Relaxed point defects in Zr6Co5Bi6 (Pmm2)

Each is one defect in a periodic cell, named by the atoms that it adds and removes. Nearby atoms may have rearranged, and its site needn't be the most stable one. Unless it was free, the lattice is the bulk crystal's, which may come from another functional.

One Zr vacancy (Bi24Co20Zr23), relaxed in r2SCAN:
67
Lattice="-8.7169 0 6.1731 0 0 12.3461 0 13.0563 24.6922" pbc="T T T"
Zr -2.162 0 4.617
Bi -2.204 0 7.666
Zr -0.001 2.128 7.715
Zr -4.397 2.158 7.744
Bi -6.538 0 7.776
Co -6.538 2.302 9.189
Co -2.188 2.144 9.277
Zr -2.197 0 10.79
Bi -8.627 2.033 10.835
Bi -4.449 2.033 10.835
Bi -0.004 2.146 10.822
Zr -2.22 4.312 10.799
Co -4.353 4.308 12.366
Co -0.006 4.332 12.352
Bi -6.538 0 13.779
Bi -2.154 0 13.839
Zr -4.358 2.128 13.888
Bi -6.538 4.338 13.881
Bi -2.179 4.325 13.89
Zr -0.017 6.528 13.898
Co -6.538 2.144 15.443
Co -2.171 2.144 15.45
Co -2.162 6.528 15.426
Zr -6.538 0 16.974
Bi -4.355 2.146 16.995
Zr -2.139 4.312 16.972
Zr -6.538 4.353 16.962
Bi -4.329 6.528 16.984
Co -4.353 4.332 18.525
Co -0.006 4.308 18.539
Co -0.006 8.748 18.539
Bi -6.538 4.387 20.031
Zr -8.678 2.158 20.09
Bi -2.179 4.325 20.063
Zr -4.342 6.528 20.071
Zr -0.008 6.528 20.076
Bi -2.179 8.731 20.063
Co -6.538 6.528 21.598
Co -2.196 6.528 21.599
Zr -6.538 4.316 23.123
Zr -6.538 8.74 23.123
Zr -2.22 8.744 23.145
Bi -8.702 6.528 23.168
Bi -4.374 6.528 23.168
Bi -0.029 6.528 23.157
Bi -0.004 10.91 23.168
Co -4.353 8.748 24.712
Co -0.006 8.725 24.698
Zr -4.351 6.528 26.249
Bi -6.538 8.718 26.227
Bi -2.179 8.731 26.236
Zr -4.358 10.929 26.235
Co -6.538 6.528 27.785
Co -6.538 10.912 27.789
Co -2.171 10.912 27.796
Zr -6.538 8.703 29.308
Zr -2.139 8.744 29.318
Bi -4.355 10.91 29.342
Co -4.353 8.725 30.871
Bi -6.538 8.669 32.377
Zr -8.678 10.899 32.436
Zr -4.397 10.899 32.436
Zr -0.001 10.929 32.408
Co -6.538 10.755 33.881
Co -2.188 10.912 33.969
Bi -8.627 11.023 35.528
Bi -4.449 11.023 35.528
